Relaxed structures from a DFT study of SiCl4 adsorbed on dried amorphous SiO2, with strained, exposed Si and 1.4 free OH per nm²

They can include metastable forms and reference structures, such as a clean host or a free molecule. Learned potentials proposed many of the starting structures, and made any amorphous part.

A slab (Cl4H8O58Si30), relaxed in r2SCAN+rVV10 with the first 34 atoms held:
100
Lattice="12.0481 0 0 -0.1842 12.0409 0 0 0 31" pbc="T T F"
H 6.495 8.504 5
H 1.397 2.37 5.221
H 5.891 4.253 5.189
H 11.44 11.547 5.236
O 0.269 11.591 5.618
O 0.771 2.226 5.933
O 8.161 3.645 6.092
H 10.633 4.226 6.212
Si 6.606 3.958 6.436
Si 6.571 8.685 6.449
Si 0.771 0.764 6.654
O 7.192 10.182 6.744
H 2.94 4.14 6.884
Si 9.444 3.98 7.027
O 5.941 2.668 7.147
O 7.549 7.546 7.092
O 5.076 8.57 7.086
O 2.237 0.405 7.21
O 6.488 5.182 7.481
O 9.145 0.083 7.704
O 11.695 0.874 7.784
O 9.067 5.368 7.81
O 3.884 10.753 7.875
O 9.703 2.679 7.951
Si 7.654 6.183 7.968
Si 7.948 10.878 8
Si 3.326 0.06 8.346
Si 10.2 1.178 8.301
Si 4.285 9.267 8.312
O 8.806 9.659 8.647
O 2.967 8.441 8.835
O 6.863 11.426 9.101
O 5.329 9.28 9.562
O 2.308 11.819 9.685
Si 2.977 4.293 8.356
O 3.065 5.886 8.525
Si 5.341 2.507 8.636
O 4.484 1.143 8.652
O 4.334 3.699 9.006
O 1.745 3.641 9.21
O 7.391 6.404 9.552
Si 2.86 7.042 9.605
O 6.59 2.653 9.652
O 10.469 1.073 9.868
O 1.402 6.805 10.275
Si 9.112 9.527 10.277
O 9.176 3.243 10.535
O 4.096 7.123 10.667
O 10.528 10.164 10.73
Si 7.073 11.623 10.68
O 8.118 0.937 10.842
Si 7.742 2.516 10.754
Si 1.369 3.322 10.769
O 9.015 7.995 10.784
Si 10.458 2.292 10.923
O 11.812 3.152 10.883
Si 7.739 7.007 11.012
Si 5.051 8.421 10.955
O 7.955 10.337 11.084
Si 2.033 0.295 11.163
O 2.098 1.935 11.232
O 6.454 7.87 11.524
O 0.318 11.911 11.5
O 5.796 11.927 11.644
O 1.772 4.634 11.678
Si 1.2 6.175 11.76
O 4.318 9.39 12.012
Si 11.342 10.756 12.012
O 8.059 5.895 12.144
O 7.244 2.962 12.197
O 10.205 1.583 12.332
O 2.83 11.641 12.256
O 11.742 6.132 12.359
O 0.231 9.551 12.558
O 1.951 7.307 12.684
Si 3.618 10.441 13.024
O 10.266 11.321 13.15
Si 9.34 0.513 13.237
Cl 4.717 4.802 13.206
Si 6.268 0.083 13.276
O 7.7 11.706 13.313
Si 1.212 8.582 13.418
Si 7.561 2.645 13.76
Si 8.267 5.695 13.764
O 2.481 9.561 13.871
O 4.863 11.173 13.865
O 6.267 1.578 13.985
Si 11.396 6.365 13.956
O 9.784 6.223 14.087
O 8.828 1.725 14.261
O 7.905 4.165 14.268
O 0.116 7.788 14.383
O 7.224 6.6 14.612
H 7.314 7.554 14.561
Cl 2.578 2.907 14.842
O -0.061 5.183 14.887
Si 3.951 4.378 15.02
H 0.806 5.314 15.281
Cl 3.046 6.05 15.764
Cl 5.378 3.83 16.338

A slab (Cl4H8O58Si30), relaxed in r2SCAN+rVV10 with the first 34 atoms held:
100
Lattice="12.0481 0 0 -0.1842 12.0409 0 0 0 31" pbc="T T F"
H 6.495 8.504 5
H 1.397 2.37 5.221
H 5.891 4.253 5.189
H 11.44 11.547 5.236
O 0.269 11.591 5.618
O 0.771 2.226 5.933
O 8.161 3.645 6.092
H 10.633 4.226 6.212
Si 6.606 3.958 6.436
Si 6.571 8.685 6.449
Si 0.771 0.764 6.654
O 7.192 10.182 6.744
H 2.94 4.14 6.884
Si 9.444 3.98 7.027
O 5.941 2.668 7.147
O 7.549 7.546 7.092
O 5.076 8.57 7.086
O 2.237 0.405 7.21
O 6.488 5.182 7.481
O 9.145 0.083 7.704
O 11.695 0.874 7.784
O 9.067 5.368 7.81
O 3.884 10.753 7.875
O 9.703 2.679 7.951
Si 7.654 6.183 7.968
Si 7.948 10.878 8
Si 3.326 0.06 8.346
Si 10.2 1.178 8.301
Si 4.285 9.267 8.312
O 8.806 9.659 8.647
O 2.967 8.441 8.835
O 6.863 11.426 9.101
O 5.329 9.28 9.562
O 2.308 11.819 9.685
Si 2.978 4.293 8.356
O 3.064 5.885 8.523
Si 5.341 2.506 8.634
O 4.482 1.144 8.652
O 4.336 3.7 9.007
O 1.747 3.636 9.207
O 6.594 2.644 9.646
O 7.389 6.405 9.55
Si 2.858 7.041 9.603
O 10.466 1.074 9.869
O 1.401 6.8 10.274
Si 9.111 9.524 10.278
O 9.173 3.243 10.54
O 4.092 7.121 10.666
O 10.528 10.158 10.731
Si 7.071 11.622 10.682
Si 7.737 2.516 10.756
Si 1.37 3.32 10.765
O 9.011 7.993 10.784
O 8.118 0.937 10.857
Si 10.458 2.294 10.922
O 11.811 3.157 10.88
Si 7.737 7.006 11.013
Si 5.048 8.419 10.953
O 7.955 10.337 11.084
Si 2.03 0.29 11.163
O 2.093 1.931 11.233
O 6.445 7.857 11.525
O 0.315 11.906 11.499
O 5.793 11.923 11.643
O 1.779 4.629 11.675
Si 1.204 6.17 11.76
O 4.314 9.386 12.012
Si 11.339 10.752 12.014
O 8.059 5.879 12.133
O 7.223 2.97 12.191
O 10.217 1.593 12.338
O 2.825 11.635 12.257
O 11.743 6.121 12.351
O 0.226 9.55 12.57
O 1.95 7.304 12.683
Si 3.614 10.436 13.026
O 10.26 11.327 13.143
Si 9.333 0.517 13.228
Si 6.264 0.078 13.277
Cl 4.685 4.977 13.339
O 7.697 11.714 13.313
Si 1.209 8.574 13.423
Si 7.544 2.65 13.753
Si 8.271 5.705 13.753
O 2.478 9.554 13.873
O 4.856 11.173 13.864
O 6.259 1.577 13.982
Si 11.407 6.353 13.95
O 9.801 6.157 14.104
O 8.824 1.74 14.248
O 7.883 4.172 14.264
H 6.41 6.71 14.443
O 0.109 7.771 14.377
O 7.36 6.758 14.575
Cl 2.561 2.95 14.828
O 0.084 5.233 14.874
H 11.681 4.392 14.978
Si 3.881 4.448 15.132
Cl 3.015 6.075 15.948
Cl 5.339 3.809 16.382

A slab (Cl4H8O58Si30), relaxed in r2SCAN+rVV10 with the first 34 atoms held:
100
Lattice="12.0481 0 0 -0.1842 12.0409 0 0 0 31" pbc="T T F"
H 6.495 8.504 5
H 1.397 2.37 5.221
H 5.891 4.253 5.189
H 11.44 11.547 5.236
O 0.269 11.591 5.618
O 0.771 2.226 5.933
O 8.161 3.645 6.092
H 10.633 4.226 6.212
Si 6.606 3.958 6.436
Si 6.571 8.685 6.449
Si 0.771 0.764 6.654
O 7.192 10.182 6.744
H 2.94 4.14 6.884
Si 9.444 3.98 7.027
O 5.941 2.668 7.147
O 7.549 7.546 7.092
O 5.076 8.57 7.086
O 2.237 0.405 7.21
O 6.488 5.182 7.481
O 9.145 0.083 7.704
O 11.695 0.874 7.784
O 9.067 5.368 7.81
O 3.884 10.753 7.875
O 9.703 2.679 7.951
Si 7.654 6.183 7.968
Si 7.948 10.878 8
Si 3.326 0.06 8.346
Si 10.2 1.178 8.301
Si 4.285 9.267 8.312
O 8.806 9.659 8.647
O 2.967 8.441 8.835
O 6.863 11.426 9.101
O 5.329 9.28 9.562
O 2.308 11.819 9.685
Si 2.978 4.294 8.355
O 3.07 5.886 8.522
Si 5.341 2.506 8.635
O 4.485 1.142 8.651
O 4.334 3.698 9.007
O 1.745 3.641 9.207
O 7.389 6.406 9.551
Si 2.861 7.041 9.603
O 6.591 2.649 9.652
O 10.466 1.072 9.869
O 1.402 6.799 10.268
Si 9.112 9.528 10.277
O 9.175 3.243 10.534
O 4.096 7.122 10.665
O 10.528 10.165 10.729
Si 7.071 11.623 10.681
Si 7.74 2.516 10.756
Si 1.369 3.323 10.766
O 9.014 7.997 10.783
O 8.118 0.937 10.85
Si 10.457 2.293 10.921
O 11.811 3.152 10.882
Si 7.737 7.01 11.01
Si 5.049 8.421 10.956
O 7.955 10.338 11.084
Si 2.033 0.296 11.163
O 2.097 1.936 11.229
O 6.454 7.872 11.527
O 0.315 11.915 11.499
O 5.794 11.926 11.642
O 1.767 4.633 11.676
Si 1.198 6.175 11.756
O 4.316 9.389 12.012
Si 11.341 10.76 12.011
O 8.062 5.897 12.14
O 7.243 2.966 12.198
O 10.207 1.594 12.337
O 11.734 6.131 12.346
O 2.827 11.639 12.256
O 0.228 9.559 12.565
O 1.942 7.314 12.673
Si 3.613 10.438 13.025
O 10.261 11.327 13.145
Si 9.333 0.516 13.232
Cl 4.708 4.792 13.194
Si 6.263 0.082 13.276
O 7.696 11.709 13.313
Si 1.208 8.581 13.419
Si 7.551 2.647 13.761
Si 8.258 5.697 13.759
Si 11.396 6.368 13.944
O 2.477 9.56 13.872
O 4.86 11.172 13.864
O 6.263 1.577 13.983
O 9.784 6.2 14.094
O 8.826 1.73 14.26
O 7.911 4.165 14.269
O 0.101 7.785 14.371
H 7.229 7.553 14.472
O 7.216 6.603 14.602
Cl 2.556 2.975 14.881
O 0.064 5.252 14.876
H 11.692 4.394 14.956
Si 3.935 4.454 15.032
Cl 3.111 6.153 15.743
Cl 5.376 3.857 16.326

A slab (Cl4H8O58Si30), relaxed in r2SCAN+rVV10 with the first 34 atoms held:
100
Lattice="12.0481 0 0 -0.1842 12.0409 0 0 0 31" pbc="T T F"
H 6.495 8.504 5
H 1.397 2.37 5.221
H 5.891 4.253 5.189
H 11.44 11.547 5.236
O 0.269 11.591 5.618
O 0.771 2.226 5.933
O 8.161 3.645 6.092
H 10.633 4.226 6.212
Si 6.606 3.958 6.436
Si 6.571 8.685 6.449
Si 0.771 0.764 6.654
O 7.192 10.182 6.744
H 2.94 4.14 6.884
Si 9.444 3.98 7.027
O 5.941 2.668 7.147
O 7.549 7.546 7.092
O 5.076 8.57 7.086
O 2.237 0.405 7.21
O 6.488 5.182 7.481
O 9.145 0.083 7.704
O 11.695 0.874 7.784
O 9.067 5.368 7.81
O 3.884 10.753 7.875
O 9.703 2.679 7.951
Si 7.654 6.183 7.968
Si 7.948 10.878 8
Si 3.326 0.06 8.346
Si 10.2 1.178 8.301
Si 4.285 9.267 8.312
O 8.806 9.659 8.647
O 2.967 8.441 8.835
O 6.863 11.426 9.101
O 5.329 9.28 9.562
O 2.308 11.819 9.685
Si 2.977 4.293 8.356
O 3.068 5.886 8.523
Si 5.341 2.507 8.636
O 4.485 1.142 8.652
O 4.333 3.698 9.006
O 1.744 3.641 9.207
O 7.386 6.408 9.55
Si 2.861 7.041 9.604
O 6.589 2.653 9.654
O 10.467 1.073 9.869
O 1.403 6.8 10.272
Si 9.113 9.529 10.276
O 9.174 3.244 10.534
O 4.098 7.123 10.665
O 10.528 10.166 10.73
Si 7.071 11.624 10.681
O 8.117 0.938 10.845
Si 7.739 2.517 10.758
Si 1.369 3.322 10.767
O 9.014 7.997 10.782
Si 10.456 2.293 10.921
O 11.811 3.151 10.885
Si 7.739 7.011 11.008
Si 5.049 8.421 10.955
O 7.955 10.338 11.084
Si 2.033 0.296 11.163
O 2.098 1.935 11.229
O 6.454 7.871 11.531
O 0.316 11.915 11.499
O 5.794 11.927 11.643
O 1.768 4.633 11.676
Si 1.198 6.174 11.759
O 4.318 9.388 12.015
Si 11.343 10.759 12.012
O 8.063 5.896 12.135
O 7.247 2.964 12.201
O 10.203 1.593 12.337
O 11.735 6.131 12.347
O 2.828 11.638 12.255
O 0.231 9.557 12.562
O 1.944 7.312 12.678
Si 3.613 10.438 13.026
O 10.264 11.327 13.146
Si 9.335 0.514 13.235
Cl 4.695 4.781 13.21
Si 6.265 0.082 13.277
O 7.698 11.709 13.31
Si 1.207 8.579 13.42
Si 7.556 2.645 13.765
Si 8.257 5.694 13.754
Si 11.395 6.366 13.946
O 2.477 9.559 13.872
O 4.861 11.171 13.864
O 6.267 1.575 13.986
O 9.785 6.185 14.095
O 8.829 1.726 14.266
O 7.919 4.162 14.273
H 7.028 7.494 14.273
O 0.099 7.785 14.37
O 7.213 6.607 14.586
Cl 2.548 2.966 14.906
O 0.07 5.254 14.876
H 11.688 4.402 14.974
Si 3.932 4.44 15.053
Cl 3.118 6.141 15.771
Cl 5.377 3.837 16.338

A slab (Cl4H8O58Si30), relaxed in r2SCAN+rVV10 with the first 34 atoms held:
100
Lattice="12.0481 0 0 -0.1842 12.0409 0 0 0 31" pbc="T T F"
H 6.495 8.504 5
H 1.397 2.37 5.221
H 5.891 4.253 5.189
H 11.44 11.547 5.236
O 0.269 11.591 5.618
O 0.771 2.226 5.933
O 8.161 3.645 6.092
H 10.633 4.226 6.212
Si 6.606 3.958 6.436
Si 6.571 8.685 6.449
Si 0.771 0.764 6.654
O 7.192 10.182 6.744
H 2.94 4.14 6.884
Si 9.444 3.98 7.027
O 5.941 2.668 7.147
O 7.549 7.546 7.092
O 5.076 8.57 7.086
O 2.237 0.405 7.21
O 6.488 5.182 7.481
O 9.145 0.083 7.704
O 11.695 0.874 7.784
O 9.067 5.368 7.81
O 3.884 10.753 7.875
O 9.703 2.679 7.951
Si 7.654 6.183 7.968
Si 7.948 10.878 8
Si 3.326 0.06 8.346
Si 10.2 1.178 8.301
Si 4.285 9.267 8.312
O 8.806 9.659 8.647
O 2.967 8.441 8.835
O 6.863 11.426 9.101
O 5.329 9.28 9.562
O 2.308 11.819 9.685
Si 3.093 4.315 8.328
O 3.158 5.905 8.498
Si 5.37 2.486 8.628
O 4.471 1.152 8.662
O 4.437 3.729 9.014
O 1.876 3.613 9.124
O 6.688 2.548 9.541
O 7.344 6.397 9.546
Si 2.864 7.034 9.586
O 10.44 1.155 9.893
O 1.385 6.752 10.19
Si 9.079 9.454 10.261
O 11.792 3.393 10.443
Si 1.354 3.358 10.632
O 10.53 10.047 10.602
O 9.119 3.254 10.684
O 4.058 7.133 10.688
Si 7.105 11.578 10.716
Si 7.713 2.439 10.752
Si 10.544 2.469 10.834
O 8.958 7.935 10.794
O 8.144 0.888 10.902
Si 7.663 6.969 11.028
Si 5 8.439 10.971
Si 1.936 0.3 11.101
O 7.986 10.299 11.12
O 1.929 1.935 11.188
O 0.239 11.849 11.272
O 6.402 7.872 11.543
O 1.763 4.606 11.612
Si 1.142 6.123 11.671
Si 11.316 10.707 11.842
O 5.893 11.76 11.798
O 4.208 9.405 12.006
O 6.939 2.848 12.086
O 7.959 5.818 12.131
O 11.663 6.035 12.219
O 2.62 11.595 12.235
O 10.84 2.03 12.36
O 0.118 9.506 12.502
O 1.834 7.262 12.618
O 10.291 11.477 12.867
Si 3.368 10.38 13.006
Si 10.262 0.953 13.407
Si 1.048 8.491 13.363
Si 5.831 11.892 13.444
Si 7.466 2.409 13.554
O 8.731 1.384 13.672
Si 8.223 5.451 13.714
Si 11.345 6.2 13.833
O 2.286 9.471 13.851
O 4.443 11.2 13.926
O 6.246 1.38 14.011
O 9.756 5.937 14.026
O 7.032 10.962 14.034
O 7.961 3.862 14.117
O -0.061 7.668 14.274
O 0.135 5.127 14.708
O 7.178 6.203 14.679
H 11.874 4.219 14.754
H 7.224 7.153 14.81
Cl 9.147 9.115 14.936
Cl 11.31 1.165 15.135
Si 7.522 10.242 15.374
Cl 6.067 9.012 16.079
Cl 7.996 11.604 16.791
